Relaxed surfaces of Cu2CdGeSe2S2 (C2)

Miller indices refer to the conventional cell with roughly a = 12.2 Å, b = 5.7 Å, c = 5.7 Å, beta = 116.8°. A slab's termination, or an adsorbate's site, needn't be the most stable one. Unless it was free, the lattice is the bulk crystal's, which may come from another functional.

A (11-1) slab (3 Cd, 6 Cu, 3 Ge, 6 S and 6 Se atoms), relaxed in r2SCAN+rVV10 with the first 8 atoms held:
24
Lattice="6.6344 0 0 -1.9488 6.4036 0 0 0 24.5081" pbc="T T F"
Ge 1.243 1.604 11.233
S 3.424 2.201 11.191
Cd 3.541 4.746 11.157
Se -0.608 5.628 11.193
Cu 4.6 1.636 13.038
S 0.101 2.4 13.015
Cu 0.178 4.646 13.269
Se 2.386 5.647 13.351
Ge 3.594 4.875 7.042
Se 3.848 2.428 7.114
S -0.782 5.313 7.188
Cd 1.627 1.28 7.644
S 2.498 5.607 9.019
Cu 0.368 4.874 9.082
Cu 4.41 1.459 9.25
Se 0.033 2.465 9.376
Se 3.594 2.398 15.098
S -0.879 5.47 15.11
Ge 3.594 4.79 15.238
Cd 1.009 1.666 15.37
Cu 0.529 4.564 16.578
Cu 4.926 1.297 16.716
S 2.485 5.564 16.988
Se -0.016 2.561 17.57

A (011) slab (6 Cd, 12 Cu, 6 Ge, 12 S and 12 Se atoms), relaxed in r2SCAN+rVV10 with the first 19 atoms held:
48
Lattice="7.9348 0 0 -3.8762 11.3851 0 0 0 25.29" pbc="T T F"
S 0.26 10.678 10.609
Se 3.893 10.748 10.637
Cu 3.94 6.218 10.921
Cu 0.204 6.145 11.141
S 2.062 7.418 11.343
Se -1.907 7.233 11.633
Ge 1.988 2.977 12.023
Cd 6.031 3.003 11.952
S 0.219 4.311 12.475
Se 3.851 4.382 12.503
Cu 0.022 11.237 12.787
Cu -3.714 11.164 13.007
S 2.021 1.052 13.209
Se 5.986 0.866 13.498
Cd 2.113 8.021 13.818
Ge -1.929 7.996 13.889
S 4.236 9.33 14.34
Se -0.067 9.4 14.369
Cu -0.02 4.87 14.653
S -1.96 8.904 7.43
Ge 5.898 4.35 7.739
Cu -0.081 7.95 7.84
Se 2.051 8.87 7.815
Cu 4.155 7.841 7.897
Se -0.215 5.789 8.746
S 4.247 5.786 8.709
Cd 2.069 4.715 8.838
S 5.903 2.627 9.396
Cu 4.201 1.3 9.749
Cu -0.224 1.467 9.669
Se 2.004 2.253 9.703
Cd -1.869 9.333 9.89
Ge 2.031 9.354 10.11
Cu 4.165 4.733 14.919
S -1.917 6.066 15.077
Se 2.073 5.899 15.396
Cd 2.033 1.542 15.828
Ge 5.959 1.654 15.777
S 4.174 2.906 16.225
Se -0.125 3.044 16.262
Cu 4.053 10.053 16.536
Cu 0.19 10.054 16.733
S 2.128 11.173 16.997
Cd -1.87 7.379 17.221
Se -1.884 10.886 17.462
Ge 2.026 6.911 17.557
S 0.301 8.172 18.106
Se 3.847 8.224 18.217

A (011) slab (6 Cd, 12 Cu, 6 Ge, 12 S and 12 Se atoms), relaxed in r2SCAN+rVV10 with the first 19 atoms held:
48
Lattice="7.9348 0 0 -3.8762 11.3851 0 0 0 25.2545" pbc="T T F"
Se 2.01 2.214 10.602
Cd -1.862 9.369 10.921
Ge 2.03 9.344 10.992
S 0.26 10.678 11.444
Se 3.893 10.748 11.472
Cu 3.94 6.218 11.756
Cu 0.204 6.145 11.976
S 2.062 7.418 12.178
Se -1.907 7.233 12.467
Cd 6.031 3.003 12.787
Ge 1.988 2.977 12.858
S 0.219 4.311 13.31
Se 3.851 4.382 13.338
Cu 0.022 11.237 13.622
Cu -3.714 11.164 13.842
S 2.021 1.052 14.044
Se 5.986 0.866 14.333
Ge -1.929 7.996 14.724
Cd 2.113 8.021 14.653
Ge -2.021 10.958 6.944
S 0.189 0.989 7.705
Se 3.678 1.079 7.669
Cd 2.057 11.285 7.887
S -1.973 9.025 8.383
Ge 5.916 4.188 8.665
Cu -0.159 7.87 8.704
Se 2.045 8.744 8.665
Cu 4.228 7.742 8.762
Cd 2.07 4.594 9.568
Se -0.213 5.714 9.592
S 4.256 5.696 9.559
Cu -0.129 1.264 9.923
Cu 4.13 1.116 10.038
S 5.934 2.48 10.313
S 4.224 9.344 15.13
Se -0.052 9.425 15.152
Cu 0.02 4.983 15.529
Cu 4.139 4.927 15.717
S -1.894 6.153 15.961
Se 2.068 5.966 16.205
Ge 5.968 1.763 16.572
Cd 2.047 1.592 16.675
S 4.175 2.998 16.973
Se -0.103 3.103 17.085
Cu 4.072 10.419 17.062
Cu 0.11 10.503 17.233
S 2.118 11.206 17.714
Se -1.916 10.799 18.174

A (21-1) slab (6 Cd, 12 Cu, 6 Ge, 12 S and 12 Se atoms), relaxed in r2SCAN+rVV10 with the first 19 atoms held:
48
Lattice="7.9348 0 0 -3.86 11.454 0 0 0 25.1792" pbc="T T F"
Cu 4.08 0.348 10.571
S 0.177 4.848 10.923
Se 3.81 4.92 10.899
Cd 5.989 3.515 11.38
Ge 1.947 3.542 11.45
S -1.939 7.876 11.75
Se 2.027 7.924 12.09
Cu -0.061 6.691 12.212
Cu 4.138 6.779 12.426
S 0.235 11.279 12.778
Se 3.867 11.351 12.753
Cd -1.888 9.946 13.234
Ge 2.004 9.973 13.305
S 1.979 2.854 13.604
Se 5.944 2.901 13.944
Cu 3.856 1.668 14.066
Cu 0.121 1.756 14.28
Se -0.15 6.328 14.608
S 4.153 6.257 14.632
Se -0.255 3.682 7.078
S 4.171 3.635 7.199
Ge 5.875 2.33 7.751
S 1.982 6.367 7.89
Cd 1.981 2.859 8.029
Se -1.94 6.681 8.203
Cu 3.927 5.533 8.522
Cu 0.109 5.522 8.708
Se -0.11 9.959 9.025
S 4.148 9.823 9.074
Cd 2.027 8.392 9.366
Ge -1.983 8.606 9.569
S 5.93 1.458 9.856
Se 1.942 1.486 10.241
Cu 7.766 0.212 10.324
Ge 5.923 4.968 15.198
Cd 2.023 4.867 15.309
Cu 4.021 8.279 15.479
S 2.038 9.326 15.506
Cu 0.008 8.447 15.567
Se -1.996 9.533 15.909
Cd 5.965 0.249 16.381
S 0.208 1.334 16.518
Se 3.676 1.334 16.489
Cu -0.007 3.402 17.302
S 5.94 4.38 17.328
Cu 3.921 3.513 17.356
Ge -2.005 11.434 17.583
Se 1.93 4.473 17.892

A (30-1) slab (6 Cd, 12 Cu, 6 Ge, 12 S and 12 Se atoms), relaxed in r2SCAN+rVV10:
48
Lattice="5.605 0 0 0 15.6208 0 0 0 24.3835" pbc="T T F"
S 3.992 7.952 7.06
Se 4.385 15.522 7.103
Se 4.415 11.623 7.211
S 4.175 3.697 7.456
Cd 5.191 6.003 7.82
Cu 5.333 1.867 7.93
Cu 5.175 9.533 7.985
Ge 5.204 13.627 8.132
Se 1.706 1.648 9.123
Cu 2.999 7.757 9.053
Cu 3.202 15.256 9.171
Ge 2.915 3.71 9.276
Cd 2.78 11.322 9.256
S 1.512 13.627 9.254
S 1.299 9.321 9.406
Se 1.633 5.71 9.46
Cu 0.089 13.45 11.008
Se 4.344 7.523 11.103
Cd 0.009 1.739 11.151
S 4.13 3.785 11.203
S 4.221 15.203 11.217
Cu 0.05 5.475 11.296
Ge 0.1 9.462 11.315
Se 4.371 11.447 11.409
Se 1.569 13.293 12.974
Cu 2.852 3.644 13.087
Ge 2.902 15.278 13.068
S 1.328 5.334 13.181
Cd 2.811 7.379 13.232
S 1.419 9.537 13.167
Se 1.542 1.596 13.281
Cu 2.892 11.289 13.376
Se 4.436 3.409 14.924
S 4.102 15.418 14.977
Ge 0.112 5.409 15.107
S 4.315 11.112 15.129
Cd 5.583 13.418 15.128
Cu 0.399 9.483 15.213
Cu 0.196 1.362 15.33
Se 4.509 7.47 15.26
Ge 2.402 11.112 16.252
Cu 2.373 15.206 16.398
Cu 2.53 7.252 16.454
Cd 2.388 3.116 16.563
S 1.372 5.422 16.928
Se 1.612 13.117 17.173
S 1.189 1.167 17.324
Se 1.582 9.218 17.281

A (101) slab (6 Cd, 12 Cu, 6 Ge, 12 S and 12 Se atoms), relaxed in r2SCAN+rVV10:
48
Lattice="5.605 0 0 0 15.4176 0 0 0 24.3901" pbc="T T F"
Se 1.709 11.631 6.94
S 1.306 7.834 7.15
S 1.277 4.11 7.192
Se 1.513 0.463 7.278
Cu 0.57 9.798 7.763
Cd 0.34 13.555 7.83
Ge 0.426 5.975 7.887
Cu 0.234 2.33 7.987
Cu 2.511 4.112 9.08
Cu 2.525 12.057 9.136
Ge 2.812 0.394 9.232
S 3.991 2.331 9.181
Cd 2.779 8.228 9.233
Se 4.342 10.296 9.225
Se 4.205 5.928 9.334
S 3.98 13.876 9.395
S 1.283 11.995 11.067
Cu 5.525 13.836 11.069
Se 1.502 0.269 11.238
Cd 5.52 2.359 11.237
Se 1.452 4.528 11.225
Ge 0.031 10.124 11.214
S 1.231 8.199 11.291
Cu 5.476 6.384 11.375
Cu 2.674 8.133 13.015
S 4.034 6.317 13.099
Ge 2.834 4.393 13.177
Se 4.255 9.988 13.165
Cd 2.718 12.157 13.153
Se 4.305 14.247 13.152
Cu 2.722 0.68 13.322
S 4.086 2.521 13.323
S 1.178 0.64 14.995
Se 1.402 8.588 15.056
Se 1.54 4.22 15.165
Cd 5.581 6.288 15.157
S 1.188 12.185 15.209
Ge 0.009 14.122 15.158
Cu 5.328 2.459 15.254
Cu 5.313 10.404 15.31
Cu 3.037 12.186 16.403
Ge 3.229 8.541 16.503
Cd 3.143 0.961 16.56
Cu 3.373 4.718 16.627
Se 4.316 14.054 17.113
S 4.109 6.682 17.24
S 4.079 10.406 17.198
Se 4.511 2.885 17.45

A (21-1) slab (6 Cd, 12 Cu, 6 Ge, 12 S and 12 Se atoms), relaxed in r2SCAN+rVV10 with the first 19 atoms held:
48
Lattice="7.9348 0 0 -3.86 11.454 0 0 0 25.2071" pbc="T T F"
Cd 2.056 5.721 10.529
Ge 5.948 5.747 10.599
S 2.062 10.082 10.899
Se -1.907 10.13 11.239
Cu 3.94 8.897 11.361
Cu 0.204 8.985 11.575
S 0.161 2.031 11.927
Se 3.793 2.103 11.902
Cd 5.973 0.698 12.383
Ge 1.93 0.725 12.454
S 5.98 5.059 12.753
Se 2.01 5.107 13.093
Cu -0.078 3.874 13.215
Cu 4.122 3.962 13.429
S 0.219 8.462 13.781
Se 3.851 8.534 13.757
Cd -1.904 7.129 14.238
Ge 1.988 7.156 14.308
S 1.963 0.036 14.608
S -1.98 8.613 7.198
Se 2.059 8.9 7.443
Cu -0.062 8.21 8.025
Se -0.191 0.79 8.187
Cu 4.124 8.126 8.201
S 4.102 0.678 8.305
Cd -1.895 10.744 8.546
Ge 2.03 10.895 8.742
S 2.003 3.694 9.117
Se 5.975 3.838 9.235
Cu 3.894 2.615 9.51
Cu 0.124 2.677 9.703
S 4.152 7.065 10.134
Se -0.094 7.152 10.109
Se 5.884 0.23 14.965
Cu 0.035 10.308 15.136
Cu 4.083 10.472 15.248
Cd 2.032 2.333 15.61
Se -0.237 3.502 15.636
S 4.198 3.491 15.665
Cu 3.969 5.541 16.44
Cu 0.019 5.662 16.499
S 2.013 6.638 16.516
Ge 5.87 2.091 16.667
Se -2.001 6.712 16.902
Cd 2.027 9.105 17.262
S 4.22 10.198 17.49
Se -0.226 10.292 17.534
Ge -2.046 8.831 18.261

A (42-1) slab (12 Cd, 24 Cu, 12 Ge, 24 S and 24 Se atoms), relaxed in r2SCAN+rVV10 with the first 38 atoms held:
96
Lattice="12.5537 0 0 2.6486 13.1225 0 0 0 26.729" pbc="T T F"
Se 10.645 1.47 11.282
Se 11.969 8.031 11.282
Cu 8.671 2.877 11.354
Cu 9.995 9.439 11.354
S 13.089 4.338 11.493
S 14.414 10.899 11.493
Ge 11.401 5.795 11.873
Ge 12.726 12.356 11.873
S 1.959 0.867 12.002
S 3.283 7.429 12.002
Cu 12.728 2.242 12.261
Cu 14.052 8.803 12.261
Se 4.617 3.489 12.56
Se 5.941 10.05 12.56
Cd 2.564 5.125 12.818
Cd 3.888 11.686 12.818
Se 5.619 0.02 13.329
Se 6.943 6.582 13.329
Cu 3.645 1.428 13.4
Cu 4.97 7.989 13.4
S 8.064 2.888 13.539
S 9.388 9.45 13.539
Ge 6.376 4.345 13.919
Ge 7.7 10.906 13.919
S 10.812 5.979 14.048
S 12.136 12.54 14.048
Cu 7.703 0.793 14.308
Cu 9.027 7.354 14.308
Se 12.145 2.039 14.607
Se 13.469 8.6 14.607
Cd 10.092 3.675 14.864
Cd 11.417 10.237 14.864
Se 1.918 5.132 15.375
Cu 12.498 6.54 15.447
Se 3.242 11.693 15.375
Cu 13.822 13.101 15.447
S 3.038 1.439 15.585
S 4.363 8 15.585
Se 8.25 4.246 6.902
S 10.596 7.309 7.38
S 9.332 0.73 7.491
S 11.982 3.946 7.935
Ge 8.505 7.75 7.896
S 13.439 10.348 7.877
Cu 7.044 5.852 8.034
Ge 8.065 2.341 8.159
Cu 10.186 5.235 8.179
Se 2.107 6.381 8.438
Se 3.479 12.929 8.434
Cu 12.122 11.922 8.508
Cd 11.565 1.653 8.708
Cd 12.666 8.134 8.668
Se 3.091 2.86 9.033
Se 4.472 9.443 9.026
Cu 1.151 4.278 9.272
Cu 2.525 10.85 9.277
S 6.847 12.341 9.391
S 5.501 5.791 9.587
Ge 2.548 0.687 9.787
Ge 3.793 7.329 9.768
S 8.348 8.957 9.895
S 6.901 2.358 10.025
Cu 6.442 10.216 10.129
Cu 5.003 3.648 10.172
Se 10.922 11.526 10.538
Se 9.576 4.983 10.565
Cd 8.788 13.086 10.738
Cd 7.564 6.725 10.814
Ge 1.369 2.903 15.921
Ge 2.669 9.472 15.991
S 5.722 4.503 16.087
S 7.072 11.158 16.1
Cd 6.578 8.724 16.437
Cu 5.208 12.542 16.542
Cu 3.962 5.934 16.58
Se 7.163 0.757 16.667
Se 8.561 7.162 16.711
Cu 7.729 4.966 16.872
Cu 9.089 11.668 16.883
Cd 4.985 2.198 17.14
Se 9.472 3.564 17.483
Se 10.76 10.167 17.471
S 11.933 6.607 17.641
S 13.222 13.064 17.629
Cu 11.602 4.441 17.837
Cu 12.951 10.865 17.843
S 0.768 3.037 18.09
S 2.191 9.574 18.147
Cd 0.334 0.496 18.273
Cd 1.745 7.039 18.349
Ge 8.795 1.316 18.47
Ge 10.167 7.934 18.509
Cu 2.885 3.469 18.835
Se 3.734 5.609 18.948
Se 5.259 12.65 18.942
Se 3.915 1.512 19.487

A (221) slab (10 Cd, 20 Cu, 10 Ge, 20 S and 20 Se atoms), relaxed in r2SCAN+rVV10 with the first 32 atoms held:
80
Lattice="12.5537 0 0 -2.3974 13.0505 0 0 0 24.7208" pbc="T T F"
Se 8.122 5.262 10.547
Se 6.923 11.787 10.547
Ge 0.026 3.625 10.794
Ge -1.173 10.15 10.794
Se 10.82 2.057 11.139
Se 9.622 8.582 11.139
Cu 2.321 0.715 11.305
Cu 1.122 7.24 11.305
S -0.564 5.734 11.358
S -1.763 12.26 11.358
Cd 3.742 4.287 11.745
Cd 2.544 10.813 11.745
S 1.714 2.774 12.036
S 0.515 9.299 12.036
Cu 6.378 1.353 12.21
Cu 5.18 7.878 12.21
Se 4.295 0.17 12.605
Se 3.096 6.696 12.605
Ge 7.554 5.059 12.852
Ge 6.355 11.584 12.852
Se 5.795 3.49 13.197
Se 4.596 10.016 13.197
S 8.163 0.643 13.416
Cu 9.849 2.148 13.363
S 6.964 7.168 13.416
Cu 8.651 8.674 13.363
Cd 11.271 5.721 13.802
Cd 10.072 12.246 13.802
S 9.242 4.208 14.093
S 8.043 10.733 14.093
Cu 1.353 2.787 14.268
Cu 0.154 9.312 14.268
S 8.829 8.608 7.369
S 10.004 6.87 7.813
Cu 9.651 10.581 7.83
S 9.056 12.674 7.805
Cd 0.756 1.13 8.244
Ge 5.126 2.2 8.252
Cd -0.266 7.642 8.338
Ge 3.994 8.636 8.289
Se 0.399 3.762 8.456
Se -0.573 10.282 8.485
Cu 2.462 4.794 8.814
Cu 1.361 11.585 8.82
Se 3.211 0.767 9.023
Se 2.111 7.12 9.062
S 4.514 4.251 9.282
S 3.278 10.685 9.287
Cd 7.626 9.353 9.534
Cu 5.932 5.845 9.778
Cu 4.745 12.227 9.762
S 6.582 1.294 9.933
Cu 10.287 6.532 10.044
S 5.52 7.992 9.98
Cu 9.039 12.921 10.036
Cd 8.518 2.733 10.238
Se 10.619 8.152 14.635
Se 11.777 1.593 14.718
Ge 2.467 6.511 14.921
Ge 3.792 0.077 14.958
Se -0.374 11.464 15.198
Se 0.723 4.938 15.282
Cu 4.772 3.565 15.487
S 1.9 8.591 15.511
Cu 3.643 10.04 15.451
S 3.074 2.084 15.558
Cd 7.362 0.813 15.91
Cd 6.018 7.297 15.882
Cu 8.099 4.379 15.995
S 4.119 5.659 16.137
S 3.024 12.192 16.103
Cu 7.551 10.887 16.376
Ge 9.539 8.026 16.697
Ge 11.6 0.367 16.843
Se 5.553 9.66 16.774
Cu -2.072 11.422 16.77
Se 6.535 3.022 16.971
Se 8.175 6.288 17.351
Se 6.981 12.976 17.409
S 9.237 9.912 17.715

A (021) slab (10 Cd, 20 Cu, 10 Ge, 20 S and 20 Se atoms), relaxed in r2SCAN+rVV10 with the first 28 atoms held:
80
Lattice="10.311 0 0 0.628 13.3724 0 0 0 26.6037" pbc="T T F"
Cu 3.066 6.671 11.463
Cu 3.38 13.358 11.463
Se 9.249 5.618 11.812
Se 9.563 12.304 11.812
Ge 9.581 1.209 12.079
Ge 9.895 7.895 12.079
Se 4.951 0.197 12.464
Cu 6.051 2.36 12.541
Se 5.265 6.883 12.464
Cu 6.365 9.046 12.541
S 1.367 1.046 12.912
S 1.681 7.732 12.912
Cd 2.278 3.406 13.209
Cd 2.592 10.092 13.209
S 8.153 2.371 13.393
S 8.467 9.057 13.393
Cu 8.826 4.467 13.908
Cu 9.14 11.153 13.908
Se 4.699 3.414 14.257
Se 5.013 10.1 14.257
Ge 5.344 5.691 14.524
Ge 5.658 12.377 14.524
Se 0.714 4.679 14.909
Se 1.028 11.365 14.909
Cu 1.5 0.156 14.986
Cu 1.814 6.842 14.986
S 7.441 5.528 15.356
S 7.755 12.214 15.356
Se 4.174 11.17 7.488
Se 3.406 4.673 7.646
S 0.633 11.983 7.786
S 1.088 5.036 7.887
Ge 8.75 11.512 7.939
S 7.027 6.629 8.219
Cu 5.553 12.819 8.246
Cu 4.858 6.371 8.275
S 6.973 0.132 8.433
Cd 0.814 0.632 8.903
Cd 0.961 7.273 8.927
Se 3.346 1.076 9.279
Cu 7.195 8.477 9.348
Se 3.443 7.916 9.399
Cu 7.329 1.976 9.577
Ge 4.09 10.21 9.557
Ge 3.802 3.391 9.693
Cu 10.802 11.232 9.936
Se 9.617 2.45 10.023
Se 9.662 9.006 9.964
Cu 0.452 4.692 10.06
S 5.917 3.372 10.494
S 6.163 10.01 10.525
Cd 6.861 5.826 10.552
Cd 7.122 12.37 10.726
S 2.613 11.267 10.938
S 2.474 4.566 11.07
Cd 7.766 1.315 15.722
Cd 8.301 7.989 15.679
S 3.587 0.187 15.798
S 3.929 6.887 15.838
Cu 4.366 2.269 16.405
Cu 4.581 9.009 16.43
Se 10.36 1.364 16.473
Se 0.51 7.995 16.63
Ge 0.804 3.575 17.023
Ge 1.127 10.3 17.06
Cu 7.724 5.064 17.546
Se 6.77 9.205 17.482
Cu 7.908 11.478 17.532
Se 6.293 1.935 17.796
Cd 4.169 5.308 17.773
Cd 4.611 12.055 17.814
S 2.832 3.235 17.877
S 3.189 10.024 17.924
Cu 10.44 13.099 17.898
Cu 9.841 6.607 18.175
S 9.676 4.457 18.491
S 9.969 11.128 18.517
Ge 7.728 7.501 18.941
Se 6.709 13.126 18.878
Se 6.19 5.688 19.311
